Relaxed structures from a DFT study of the aqueous cleavage of the Si-Si bond of SiH-Si at a corner of a ten-atom cage cut from silicon and capped with H, as on a (111) face (a cluster model of silicon) by HF; 3 further explicit waters

They can include metastable forms and fragments. Learned potentials proposed many of the starting structures.

The reactants' complex (1 F, 23 H, 3 O and 10 Si atoms, singlet), relaxed in B3LYP-D4 in a continuum of water:
37
pbc="F F F"
Si 0.795 -0.874 2.085
Si 2.107 -0.693 0.148
Si 3.518 1.173 0.35
Si 2.231 3.119 0.614
Si 0.91 2.918 2.544
Si -0.511 1.059 2.346
Si -1.893 1.354 0.472
Si -0.582 1.531 -1.466
Si 0.724 -0.401 -1.725
Si 0.837 3.39 -1.256
F -1.753 -3.779 -2.939
O -2.674 -2.806 0.565
O -3.187 -2.095 -1.957
O -0.561 -4.264 -0.44
H -0.086 -2.071 1.995
H 1.676 -1.045 3.274
H 2.927 -1.928 -0.021
H 4.371 1.294 -0.865
H 4.418 1.003 1.525
H 3.132 4.302 0.743
H 1.786 2.759 3.739
H 0.101 4.155 2.733
H -1.35 0.936 3.574
H -2.703 2.593 0.642
H -2.835 0.208 0.349
H -1.465 1.703 -2.656
H 1.567 -0.268 -2.947
H -0.151 -1.588 -1.902
H 0.026 4.63 -1.104
H 1.666 3.534 -2.486
H -0.831 -4.155 -1.375
H -2.378 -2.097 1.156
H -1.857 -3.314 0.336
H -2.859 -1.2 -2.138
H -3.048 -2.244 -0.978
H 0.287 -3.798 -0.371
H -2.357 -3.045 -2.564

The products' complex (1 F, 23 H, 3 O and 10 Si atoms, singlet), relaxed in B3LYP-D4 in a continuum of water:
37
pbc="F F F"
Si -1.16 -0.939 1.292
Si 0.247 0.935 1.385
Si -1.001 2.873 0.935
Si -2.007 2.783 -1.184
Si -3.364 0.872 -1.301
Si -2.137 -1.075 -0.837
Si -0.506 -1.433 -2.498
Si 1.668 -0.682 -1.959
Si 2.024 0.796 -0.152
Si -0.388 2.703 -2.876
F 2.485 -2.067 -1.525
O 2.599 -1.749 2.966
O 0.49 -1.429 4.723
O 2.109 -3.508 0.901
H -0.406 -2.187 1.577
H -2.232 -0.798 2.316
H 0.826 1.068 2.752
H -2.07 3.021 1.961
H -0.11 4.064 1.023
H -2.838 4.003 -1.395
H -4.466 0.999 -0.306
H -3.976 0.762 -2.654
H -3.074 -2.236 -0.88
H -0.371 -2.898 -2.737
H -0.93 -0.797 -3.775
H 2.38 -0.208 -3.175
H 3.251 0.309 0.536
H 2.311 2.15 -0.699
H 0.418 1.462 -2.709
H -1.011 2.649 -4.223
H 1.233 -1.54 4.084
H 2.429 -2.38 2.225
H 3.381 -2.099 3.418
H 0.239 -0.497 4.643
H 2.252 -3.065 0.045
H 1.161 -3.715 0.91
H 0.547 3.855 -2.809

An intermediate (1 F, 23 H, 3 O and 10 Si atoms, singlet), relaxed in B3LYP-D4 in a continuum of water:
37
pbc="F F F"
Si 0.05 -3.15 2.176
Si 0.908 -1.276 3.292
Si 2.7 -0.537 1.97
Si 1.823 0.309 -0.035
Si 0.742 -1.428 -1.182
Si -0.906 -2.41 0.166
Si -2.592 -0.847 0.656
Si -1.725 1.241 1.291
Si -0.775 0.371 3.405
Si 0.356 2.045 0.567
F -2.534 2.017 -0.316
O 1.874 0.707 -4.235
O 0.138 2.402 -3.346
O -1.944 1.328 -2.687
H -1.002 -3.821 2.992
H 1.113 -4.162 1.908
H 1.433 -1.699 4.628
H 3.458 0.549 2.657
H 3.662 -1.647 1.708
H 2.922 0.851 -0.889
H 0.122 -0.921 -2.44
H 1.75 -2.453 -1.577
H -1.502 -3.567 -0.569
H -3.389 -1.407 1.788
H -3.514 -0.79 -0.517
H -2.612 2.167 2.053
H -1.822 -0.236 4.295
H -0.186 1.466 4.247
H 1.017 2.781 1.686
H 0.281 3.022 -0.562
H -2.181 1.583 -1.738
H 2.155 0.912 -5.141
H 1.493 -0.186 -4.285
H 0.523 2.816 -2.552
H 0.818 1.724 -3.693
H -1.841 0.363 -2.694
H -0.813 1.882 -3.03
